Relaxed structures from a DFT study of C on As's site next to interstitial H in AlAs (F-43m)

They can include metastable forms and reference structures, such as a clean host or a free molecule. Learned potentials proposed many of the starting structures, and made any amorphous part.

A periodic cell (Al128As127CH, charge -2), relaxed in DD-r2SCAN (12.1% exact exchange):
257
Lattice="-11.335 11.335 11.335 11.335 -11.335 11.335 11.335 11.335 -11.335" pbc="T T T"
Al 8.501 11.338 -8.501
As 9.919 9.918 -7.084
As 7.085 12.754 -7.083
Al 8.501 8.498 -5.668
Al 14.163 8.498 -5.665
Al 5.668 11.338 -5.665
As 4.251 12.756 -4.251
As 9.915 7.079 -4.25
As 7.089 9.92 -4.247
Al 17.001 2.853 -2.815
Al 2.829 5.664 -2.83
Al 8.491 5.652 -2.843
Al 14.164 5.663 -2.83
Al 5.667 8.498 -2.836
Al 11.336 8.497 -2.826
Al 2.835 11.339 -2.833
Al 8.512 11.334 -2.823
Al 5.67 14.183 -2.835
As 1.419 1.424 -1.416
As 18.42 1.421 -1.412
As 4.256 4.222 -1.445
As 9.914 4.245 -1.422
As 15.591 4.279 -1.388
As 1.413 7.087 -1.409
As 7.085 7.08 -1.421
As 12.754 7.077 -1.418
As 4.253 9.919 -1.415
As 9.933 9.922 -1.402
As 1.416 12.753 -1.416
As 7.088 12.757 -1.416
As 4.241 15.617 -1.448
As 1.428 18.417 -1.426
Al 17.002 0.004 0.002
Al 2.829 2.838 -0.003
Al 8.491 2.825 -0.015
Al 14.164 2.837 -0.004
Al 5.666 5.649 -0.019
Al 11.328 5.668 0.001
Al 2.833 8.503 0.004
Al 8.511 8.493 0.002
Al 14.171 8.492 0.016
Al 5.675 11.336 0.002
Al 2.839 14.188 -0.019
Al 0.009 17.007 -0.012
As 4.249 1.416 1.413
As 9.915 1.418 1.411
As 15.584 1.42 1.418
As 7.085 4.246 1.413
As 12.754 4.249 1.41
As 1.413 4.258 1.42
As 4.256 7.077 1.409
As 9.925 7.09 1.423
As 1.415 9.919 1.42
As 7.094 9.92 1.419
As 4.25 12.761 1.408
As 1.416 15.585 1.416
As 1.415 21.252 1.414
Al 2.828 0.003 2.832
Al 8.501 0 2.831
Al 14.163 0.002 2.831
Al 5.667 2.832 2.83
Al 11.336 2.841 2.829
Al 16.996 2.847 2.845
Al -0.016 2.851 2.838
Al 2.833 5.671 2.836
Al 8.511 5.67 2.826
Al 14.171 5.684 2.824
Al -0.015 8.51 2.842
Al 5.676 8.498 2.831
Al 11.403 8.499 2.832
Al 2.835 11.339 2.83
Al 8.53 11.323 2.846
Al -0.008 14.165 2.83
Al 5.675 14.167 2.833
Al 2.835 17.002 2.83
Al -0.002 19.833 2.83
As 1.409 1.426 4.25
As -1.442 4.276 4.247
As 7.094 12.75 4.249
As -4.25 18.417 4.25
As 4.247 -1.417 4.251
As 9.919 -1.417 4.251
As 15.582 -1.417 4.251
As 7.089 1.421 4.252
As 12.75 1.42 4.252
As 4.253 4.252 4.252
As 9.933 4.266 4.255
As 15.593 4.266 4.255
As 1.415 7.087 4.251
As 7.094 7.086 4.252
As 12.81 7.094 4.252
As -1.437 9.918 4.251
As 4.254 9.918 4.251
As 9.957 9.918 4.251
As 1.415 12.749 4.25
As -1.442 15.56 4.254
As 4.253 15.584 4.25
As 1.409 18.41 4.252
Al -2.889 14.116 5.645
Al 5.667 -5.665 5.671
Al 8.501 -2.833 5.671
Al 14.163 -2.836 5.671
Al -0.002 0.004 5.672
Al 5.667 0.002 5.67
Al 11.333 0.004 5.671
Al -2.844 2.849 5.673
Al 2.835 2.834 5.672
Al 8.512 2.844 5.667
Al 14.175 2.85 5.661
Al -0.008 5.671 5.671
Al 5.675 5.67 5.669
Al 11.384 5.697 5.652
Al -2.872 8.497 5.672
Al 2.835 8.498 5.671
Al 8.53 8.513 5.656
Al -0.015 11.327 5.659
Al 5.676 11.338 5.671
Al 2.833 14.165 5.666
Al -0.017 16.985 5.663
As -4.322 9.929 7.02
As 7.085 -7.08 7.089
As 12.754 -7.083 7.092
As 9.915 -4.251 7.09
As 15.584 -4.254 7.083
As 4.249 -4.249 7.088
As 1.415 -1.416 7.087
As 7.085 -1.416 7.086
As 12.744 -1.418 7.094
As -1.419 1.425 7.087
As 4.251 1.417 7.089
As 9.916 1.419 7.092
As -4.266 4.269 7.076
As 1.416 4.251 7.086
As 7.088 4.251 7.09
As 12.763 4.26 7.087
As -1.425 7.087 7.082
As 4.25 7.075 7.093
As 9.94 7.091 7.078
As 1.415 9.917 7.082
As 7.094 9.917 7.083
As -1.434 12.742 7.075
As 4.256 12.76 7.092
As -4.261 15.57 7.075
As 1.413 15.578 7.082
Al 14.209 5.747 8.422
Al -5.702 8.475 8.432
Al -2.889 11.313 8.449
Al -5.69 14.107 8.439
Al 11.328 -8.502 8.501
Al 8.491 -5.658 8.517
Al 5.661 -2.823 8.515
Al 11.318 -2.829 8.519
Al 2.84 -0.007 8.518
Al 8.491 0.006 8.517
Al 0.009 2.829 8.513
Al 5.67 2.833 8.516
Al 11.344 2.845 8.497
Al 2.839 5.648 8.521
Al -2.841 5.667 8.502
Al 8.518 5.677 8.492
Al -0.008 8.498 8.498
Al 5.675 8.5 8.499
Al 11.384 8.517 8.472
Al 2.833 11.333 8.498
Al 8.511 11.343 8.499
Al -0.015 14.158 8.49
As 9.914 -7.079 9.924
As 7.074 -4.241 9.934
As 4.258 -1.413 9.934
As 9.893 -1.42 9.944
As 1.428 1.42 9.928
As 7.069 1.408 9.937
As 4.241 4.22 9.949
As -1.416 4.25 9.919
As 9.919 4.251 9.918
As -4.266 7.093 9.9
As 1.416 7.083 9.918
As 7.088 7.079 9.918
As -7.077 9.914 9.903
As -1.442 9.922 9.893
As 4.253 9.917 9.917
As 9.933 9.914 9.903
As -4.261 12.743 9.903
As 1.413 12.749 9.911
Al 8.491 -8.486 11.344
Al 11.32 -5.656 11.346
Al 11.327 0.004 11.339
Al -2.817 2.824 11.345
Al 8.494 2.834 11.334
Al -5.665 5.669 11.321
Al 0.009 5.656 11.34
Al 5.67 5.653 11.336
Al -8.495 8.508 11.318
Al -2.844 8.496 11.32
Al 2.835 8.497 11.335
Al 8.512 8.502 11.325
Al -5.674 11.324 11.322
Al -0.017 11.331 11.318
Al 5.645 -5.605 11.397
Al 8.446 -2.811 11.388
Al 0.049 -0.015 11.365
Al 5.633 0.026 11.404
Al 2.874 2.755 11.414
As 1.428 4.241 12.749
As -4.247 4.25 12.747
As -7.084 7.085 12.748
As -1.419 7.082 12.744
As 1.409 9.919 12.743
As 7.089 9.917 12.748
As 9.915 -9.912 12.751
As 7.074 -7.069 12.761
As 4.27 -4.165 12.837
As 9.901 -4.241 12.762
As 1.475 -1.415 12.761
As 7.013 -1.428 12.817
As -1.395 1.41 12.759
As 9.91 1.415 12.754
As 7.069 4.232 12.761
As 4.251 7.08 12.752
As 9.916 7.077 12.75
As -4.25 9.917 12.75
As 4.16 1.283 12.886
Al 5.633 2.765 14.143
Al 8.446 -5.615 14.191
Al 8.463 0.004 14.165
Al 0.049 2.804 14.184
Al -2.823 5.657 14.17
Al 2.84 5.651 14.176
Al 8.491 5.652 14.163
Al -5.668 8.499 14.166
Al -0.002 8.497 14.165
Al 5.668 8.499 14.167
Al 5.451 -2.57 14.433
Al 2.901 -0.43 14.599
As 7.013 -4.186 15.575
H 1.785 -1.417 15.586
C 4.356 -1.417 15.586
As 1.475 1.408 15.584
As 7.013 1.352 15.597
As -1.402 4.236 15.582
As 4.258 4.235 15.582
As -4.246 7.081 15.584
As 1.415 7.082 15.585
Al 2.901 -2.403 16.572
Al 5.451 -0.264 16.739
Al 5.633 -5.598 17.029
Al 0.068 0.002 17.005
Al -2.824 2.832 17.011
Al 2.836 2.818 17.012
Al 0.001 5.66 17.007
Al 5.661 5.654 16.991
As 4.16 -4.117 18.286
As 4.27 1.332 18.334
As 1.475 -1.418 18.41
As -1.41 1.411 18.414
Al 2.836 0.01 19.82
Al 0.001 0.005 22.663

A periodic cell (Al128As127CH), relaxed in r2SCAN:
257
Lattice="-11.3574 11.3574 11.3574 11.3574 -11.3574 11.3574 11.3574 11.3574 -11.3574" pbc="T T T"
Al 11.645 8.669 -8.669
Al 8.522 11.32 -8.498
As 10.029 9.912 -7.176
As 7.113 7.105 -7.105
As 12.793 7.116 -7.116
As 7.108 12.771 -7.099
Al 5.691 5.683 -5.683
Al 11.366 5.701 -5.701
Al 8.572 8.529 -5.728
Al 5.685 11.356 -5.676
As 7.1 4.259 -4.259
As 12.774 4.269 -4.269
As 4.266 7.097 -4.26
As 9.944 7.104 -4.268
As 7.129 9.931 -4.286
As 4.262 12.779 -4.256
Al 5.698 8.52 -2.854
Al 5.685 2.835 -2.835
Al 11.356 2.845 -2.845
Al 17.028 2.843 -2.842
Al 2.847 5.68 -2.834
Al 8.523 5.683 -2.847
Al 14.194 5.677 -2.838
Al 11.363 8.523 -2.846
Al 2.842 11.359 -2.837
Al 8.521 11.356 -2.844
Al 5.674 14.204 -2.833
Al 2.827 17.086 -2.785
As 1.449 1.45 -1.45
As 7.093 1.413 -1.412
As 12.775 1.423 -1.422
As 18.448 1.42 -1.42
As 4.257 4.248 -1.413
As 9.934 4.259 -1.42
As 15.613 4.258 -1.416
As 1.423 7.1 -1.419
As 7.1 7.095 -1.422
As 12.774 7.099 -1.419
As 4.269 9.935 -1.429
As 9.938 9.936 -1.421
As 1.421 12.778 -1.418
As 7.098 12.778 -1.423
As 4.253 15.626 -1.412
As 1.445 18.534 -1.328
Al 5.654 -0.001 0.001
Al 11.355 0.001 -0.001
Al 17.028 -0.003 0.003
Al 2.859 2.835 0.038
Al 8.513 2.836 0.001
Al 14.193 2.838 0.002
Al 0.002 5.686 0.003
Al 5.681 5.672 0.001
Al 11.354 5.677 -0.001
Al 2.846 8.521 -0.001
Al 8.519 8.515 -0.001
Al 5.679 11.358 -0.002
Al 2.834 14.204 0.006
Al 0 17.061 0.001
H 0.962 -0.963 0.963
As 7.086 -1.423 1.423
As 12.778 -1.418 1.419
As 18.45 -1.421 1.421
As 4.18 1.328 1.446
As 9.936 1.419 1.422
As 15.614 1.419 1.424
As -1.451 1.45 1.45
As 7.07 4.228 1.426
As 1.42 4.264 1.421
As 12.775 4.258 1.422
As -1.42 7.1 1.424
As 4.262 7.097 1.419
As 9.928 7.087 1.423
As 1.418 9.937 1.419
As 7.099 9.936 1.418
As -1.419 12.778 1.422
As 4.258 12.776 1.418
As 1.422 15.629 1.423
As -1.328 18.534 1.446
C 1.612 -1.612 1.613
Al 2.688 -0.288 2.689
Al 11.355 -2.838 2.838
Al 17.034 -2.843 2.844
Al 8.51 -0.006 2.835
Al 14.194 0.001 2.847
Al 5.628 2.785 2.828
Al 11.355 2.838 2.843
Al 17.034 2.834 2.848
Al -2.834 5.68 2.848
Al 2.843 5.68 2.844
Al 8.502 5.659 2.838
Al 14.197 5.676 2.841
Al -0.002 8.521 2.847
Al 5.681 8.516 2.84
Al 11.356 8.511 2.837
Al -2.838 11.359 2.843
Al 2.837 11.359 2.838
Al 8.519 11.355 2.836
Al 0.005 14.204 2.835
Al 5.68 14.195 2.837
Al -2.786 17.086 2.828
Al 5.68 -2.856 2.857
Al 0.037 2.835 2.86
Al 2.856 17.034 2.857
As 4.24 -1.436 4.241
As 1.445 1.328 4.181
As 7.11 -4.268 4.268
As 12.779 -4.256 4.256
As 9.938 -1.418 4.259
As 15.617 -1.419 4.263
As 7.089 1.412 4.254
As 12.779 1.429 4.27
As -1.414 4.248 4.258
As 4.252 4.243 4.253
As 9.935 4.257 4.263
As 15.617 4.26 4.267
As -4.261 7.097 4.267
As 1.418 7.097 4.263
As 7.096 7.091 4.261
As 12.776 7.095 4.261
As -1.43 9.935 4.27
As 4.256 9.935 4.256
As 9.938 9.934 4.257
As -4.257 12.779 4.263
As 1.417 12.776 4.259
As 7.099 12.774 4.256
As -1.413 15.626 4.254
As 4.267 15.604 4.268
Al 2.827 2.785 5.629
Al 5.682 -5.682 5.682
Al 11.355 -5.672 5.672
Al 2.856 -2.856 5.681
Al 8.519 -2.837 5.681
Al 14.198 -2.84 5.682
Al 0 -0.001 5.654
Al 5.656 -0.01 5.656
Al 11.356 0.002 5.68
Al -2.836 2.835 5.685
Al 8.51 2.833 5.674
Al 14.194 2.854 5.699
Al -5.684 5.683 5.692
Al 0 5.672 5.682
Al 5.674 5.666 5.675
Al 11.358 5.676 5.685
Al -2.855 8.52 5.699
Al 2.839 8.516 5.682
Al 8.523 8.51 5.678
Al -5.676 11.356 5.685
Al -0.003 11.358 5.68
Al 5.671 11.359 5.672
Al -2.834 14.204 5.675
Al 2.836 14.195 5.681
As 7.101 -7.102 7.102
As 12.787 -7.087 7.088
As 4.267 -4.268 7.111
As 9.941 -4.256 7.1
As 1.422 -1.422 7.086
As 7.088 -1.417 7.089
As 12.778 -1.418 7.099
As -1.413 1.413 7.094
As 4.253 1.412 7.089
As 9.936 1.423 7.099
As 1.425 4.228 7.071
As -4.259 4.259 7.101
As 7.098 4.257 7.099
As 12.783 4.286 7.129
As -7.105 7.105 7.114
As -1.422 7.095 7.101
As 4.26 7.091 7.097
As 9.943 7.1 7.109
As -4.287 9.931 7.129
As 1.417 9.936 7.099
As 7.087 9.928 7.088
As -7.1 12.771 7.109
As -1.423 12.778 7.099
As 4.256 12.774 7.1
Al 11.346 -8.489 8.489
Al 8.514 -5.671 8.515
Al 5.68 -2.837 8.52
Al 11.359 -2.836 8.52
Al 2.834 -0.006 8.511
Al 8.511 0.001 8.512
Al 0 2.836 8.513
Al 5.674 2.833 8.511
Al 11.358 2.844 8.522
Al -2.847 5.683 8.524
Al 2.837 5.659 8.503
Al 8.522 5.672 8.522
Al -0.002 8.515 8.52
Al 5.677 8.51 8.524
Al 11.395 8.498 8.523
Al -8.499 11.32 8.523
Al -2.845 11.356 8.522
Al 2.836 11.355 8.52
Al 8.489 11.368 8.489
Al -5.729 8.529 8.572
As 9.937 -7.091 9.938
As 7.099 -4.256 9.941
As 4.258 -1.418 9.938
As 9.934 -1.418 9.935
As 1.421 1.419 9.937
As 7.098 1.423 9.937
As -1.421 4.259 9.935
As 4.262 4.257 9.936
As 9.944 4.264 9.945
As -4.269 7.104 9.945
As 1.422 7.087 9.929
As 7.108 7.1 9.944
As -1.421 9.936 9.939
As 4.257 9.934 9.938
As 9.906 9.908 9.907
As -7.177 9.912 10.03
Al 11.1 -11.1 11.1
Al 8.489 -8.489 11.347
Al 5.671 -5.672 11.356
Al 2.837 -2.838 11.356
Al 8.519 -2.836 11.36
Al -0.002 0.001 11.356
Al 5.679 0.002 11.357
Al 11.355 0.002 11.356
Al -2.846 2.845 11.357
Al 2.842 2.838 11.356
Al 8.521 2.844 11.358
Al -5.702 5.701 11.367
Al -0.001 5.677 11.355
Al 5.685 5.676 11.359
Al -2.847 8.523 11.363
Al 2.836 8.511 11.356
Al 8.522 8.498 11.395
Al -8.67 8.669 11.646
As 7.087 -7.088 12.787
As 4.256 -4.256 12.78
As 1.418 -1.418 12.778
As 7.099 -1.418 12.779
As -1.423 1.423 12.775
As 4.27 1.429 12.78
As -4.269 4.269 12.774
As 1.421 4.258 12.775
As 7.129 4.286 12.784
As -7.117 7.116 12.794
As -1.42 7.099 12.775
As 4.26 7.095 12.777
Al 5.681 -2.84 14.199
Al 2.846 0.001 14.194
Al 0.002 2.838 14.194
Al 5.698 2.854 14.195
Al -2.838 5.677 14.194
Al 2.841 5.676 14.197
As 4.262 -1.419 15.618
As 1.423 1.419 15.615
As -1.417 4.257 15.614
As 4.266 4.26 15.618
Al 2.843 -2.844 17.035
Al 0.002 -0.003 17.029
Al -2.843 2.842 17.029
Al 2.847 2.834 17.035
As -1.421 1.42 18.448
As 1.42 -1.421 18.451

A periodic cell (Al128As127CH, charge -2), relaxed in r2SCAN:
257
Lattice="-11.3574 11.3574 11.3574 11.3574 -11.3574 11.3574 11.3574 11.3574 -11.3574" pbc="T T T"
Al 8.517 11.361 -8.517
As 9.938 9.938 -7.098
As 7.098 12.779 -7.097
Al 8.517 8.515 -5.679
Al 14.19 8.515 -5.676
Al 5.678 11.36 -5.676
As 9.934 7.093 -4.258
As 7.102 9.939 -4.255
As 4.259 12.782 -4.259
Al 17.034 2.859 -2.82
Al 2.834 5.676 -2.835
Al 8.507 5.663 -2.849
Al 14.191 5.675 -2.836
Al 5.677 8.514 -2.841
Al 11.357 8.513 -2.832
Al 2.84 11.361 -2.839
Al 8.528 11.356 -2.828
Al 5.681 14.211 -2.84
As 4.248 15.648 -1.451
As 1.421 1.427 -1.418
As 18.455 1.424 -1.414
As 4.264 4.23 -1.448
As 9.933 4.254 -1.425
As 15.621 4.288 -1.391
As 1.415 7.101 -1.412
As 7.098 7.094 -1.424
As 12.778 7.091 -1.42
As 4.261 9.939 -1.418
As 9.952 9.941 -1.404
As 1.418 12.779 -1.419
As 7.101 12.782 -1.418
As 1.431 18.454 -1.429
Al 17.035 0.004 0.003
Al 2.834 2.844 -0.003
Al 8.507 2.83 -0.015
Al 14.191 2.843 -0.004
Al 5.676 5.66 -0.019
Al 11.35 5.679 0.001
Al 2.838 8.52 0.004
Al 8.527 8.51 0.002
Al 14.198 8.509 0.016
Al 5.686 11.359 0.002
Al 2.844 14.216 -0.019
As 4.257 1.418 1.416
As 9.934 1.42 1.414
As 15.614 1.423 1.422
As 1.415 4.267 1.423
As 7.098 4.254 1.416
As 12.778 4.258 1.413
As 4.264 7.091 1.412
As 9.944 7.104 1.425
As 1.417 9.939 1.423
As 7.107 9.939 1.422
As 4.258 12.786 1.411
As 1.418 15.616 1.418
As 1.417 21.294 1.417
Al 2.833 0.003 2.837
Al 8.517 -0.001 2.837
Al 14.19 0.002 2.837
Al 5.677 2.837 2.836
Al 11.357 2.847 2.835
Al -0.017 2.857 2.844
Al 2.838 5.683 2.841
Al 8.527 5.681 2.831
Al 14.198 5.695 2.83
Al -0.015 8.527 2.848
Al 5.687 8.515 2.837
Al 11.424 8.515 2.837
Al 2.84 11.361 2.836
Al -0.008 14.194 2.836
Al 5.686 14.195 2.839
Al 2.84 17.036 2.836
Al -0.002 19.872 2.835
Al 17.029 2.853 2.851
Al 8.546 11.346 2.852
As 4.255 -1.42 4.259
As 9.938 -1.42 4.259
As 15.612 -1.42 4.259
As 1.411 1.429 4.258
As 7.102 1.423 4.261
As 12.775 1.423 4.261
As -1.446 4.285 4.256
As 4.261 4.26 4.26
As 9.952 4.274 4.263
As 15.623 4.275 4.263
As 1.417 7.101 4.26
As 7.107 7.1 4.261
As 12.835 7.109 4.261
As -1.441 9.938 4.259
As 4.262 9.938 4.259
As 9.976 9.938 4.259
As 1.417 12.774 4.259
As 7.107 12.775 4.258
As -1.445 15.591 4.262
As 4.261 15.615 4.259
As 1.411 18.447 4.26
As -4.259 18.454 4.258
Al 5.677 -5.676 5.683
Al 11.357 -5.686 5.684
Al 8.517 -2.839 5.682
Al 14.19 -2.842 5.682
Al -0.002 0.004 5.683
Al 5.678 0.002 5.682
Al 11.355 0.004 5.683
Al 2.84 2.84 5.683
Al 8.528 2.85 5.678
Al -2.85 2.855 5.685
Al 14.202 2.856 5.672
Al -0.008 5.682 5.683
Al 5.686 5.681 5.68
Al 11.406 5.709 5.663
Al -2.878 8.514 5.684
Al 2.84 8.515 5.683
Al 8.546 8.53 5.667
Al -0.015 11.349 5.671
Al 5.687 11.361 5.682
Al -2.895 14.145 5.657
Al 2.838 14.193 5.677
Al -0.017 17.019 5.675
As -4.331 9.949 7.034
As 7.098 -7.093 7.103
As 12.778 -7.097 7.106
As 4.257 -4.257 7.102
As 9.934 -4.26 7.104
As 15.614 -4.263 7.097
As 1.417 -1.418 7.102
As 7.098 -1.418 7.101
As 12.769 -1.421 7.108
As -1.422 1.427 7.101
As 4.259 1.42 7.103
As 9.935 1.422 7.106
As -4.276 4.278 7.09
As 1.418 4.26 7.1
As 7.101 4.26 7.104
As 12.788 4.269 7.101
As -1.428 7.1 7.097
As 4.258 7.089 7.108
As 9.959 7.105 7.092
As 1.417 9.937 7.096
As 7.107 9.936 7.097
As -1.438 12.767 7.089
As 4.264 12.785 7.106
As -4.27 15.601 7.089
As 1.415 15.609 7.096
Al 14.236 5.758 8.439
Al -5.714 8.492 8.449
Al 11.35 -8.518 8.518
Al 8.507 -5.669 8.534
Al 5.671 -2.828 8.532
Al 11.34 -2.835 8.536
Al 2.845 -0.007 8.535
Al 8.508 0.006 8.534
Al 0.009 2.835 8.53
Al 5.681 2.838 8.533
Al 11.366 2.851 8.513
Al -2.847 5.678 8.519
Al 2.844 5.659 8.538
Al 8.534 5.689 8.508
Al -0.008 8.514 8.515
Al 5.686 8.517 8.516
Al 11.406 8.534 8.488
Al -2.895 11.335 8.466
Al 2.838 11.356 8.515
Al 8.527 11.366 8.516
Al -5.702 14.134 8.456
Al -0.015 14.186 8.507
As 9.933 -7.093 9.944
As 1.431 1.422 9.948
As -1.419 4.258 9.939
As 9.938 4.26 9.937
As -4.276 7.107 9.919
As 1.418 7.097 9.938
As 7.101 7.094 9.937
As -7.092 9.934 9.922
As -1.445 9.941 9.912
As 4.261 9.937 9.937
As 9.952 9.934 9.923
As -4.27 12.768 9.922
As 1.415 12.775 9.931
As 7.088 -4.249 9.954
As 4.265 -1.416 9.954
As 9.912 -1.423 9.964
As 7.082 1.411 9.957
As 4.248 4.228 9.969
Al -5.677 5.68 11.344
Al 11.366 5.684 11.346
Al -8.513 8.525 11.341
Al -2.85 8.512 11.342
Al 8.528 8.519 11.347
Al -5.686 11.346 11.344
Al -0.017 11.353 11.34
Al 11.357 -11.353 11.351
Al 8.507 -8.502 11.367
Al 11.342 -5.667 11.369
Al 5.655 -5.616 11.42
Al 8.463 -2.817 11.41
Al 0.049 -0.016 11.388
Al 5.644 0.026 11.427
Al 11.349 0.004 11.361
Al -2.823 2.83 11.368
Al 2.879 2.76 11.437
Al 8.51 2.84 11.357
Al 0.009 5.667 11.363
Al 5.681 5.665 11.359
Al 2.84 8.514 11.358
As 9.934 -9.932 12.777
As 7.088 -7.083 12.787
As 9.92 -4.249 12.787
As 1.478 -1.418 12.787
As 7.026 -1.431 12.842
As -1.398 1.413 12.784
As 9.929 1.418 12.779
As 1.431 4.249 12.775
As 7.082 4.24 12.786
As -4.256 4.258 12.773
As -7.099 7.099 12.773
As -1.422 7.096 12.77
As 4.259 7.094 12.778
As 9.935 7.091 12.775
As -4.259 9.937 12.775
As 1.411 9.939 12.768
As 7.102 9.936 12.774
As 4.278 -4.173 12.864
As 4.167 1.284 12.913
Al 8.463 -5.626 14.219
Al 8.479 0.005 14.193
Al 0.049 2.81 14.213
Al 5.644 2.77 14.171
Al -2.829 5.668 14.198
Al 2.845 5.662 14.204
Al 8.508 5.663 14.191
Al -5.679 8.516 14.194
Al -0.002 8.514 14.193
Al 5.678 8.515 14.195
Al 5.464 -2.575 14.461
Al 2.909 -0.431 14.628
As 7.026 -4.194 15.606
H 1.793 -1.419 15.617
C 4.366 -1.42 15.616
As 1.478 1.41 15.615
As 7.026 1.355 15.628
As -1.405 4.244 15.613
As 4.265 4.243 15.613
As -4.256 7.095 15.615
As 1.417 7.095 15.616
Al 2.909 -2.408 16.605
Al 5.463 -0.264 16.772
Al 0.066 0.003 17.039
Al -2.831 2.837 17.045
Al 2.841 2.823 17.046
Al 5.671 5.665 17.025
Al 5.644 -5.609 17.063
As 4.167 -4.123 18.321
As 1.478 -1.421 18.446
As 4.278 1.333 18.37
As -1.414 1.414 18.451
Al 2.841 0.01 19.86
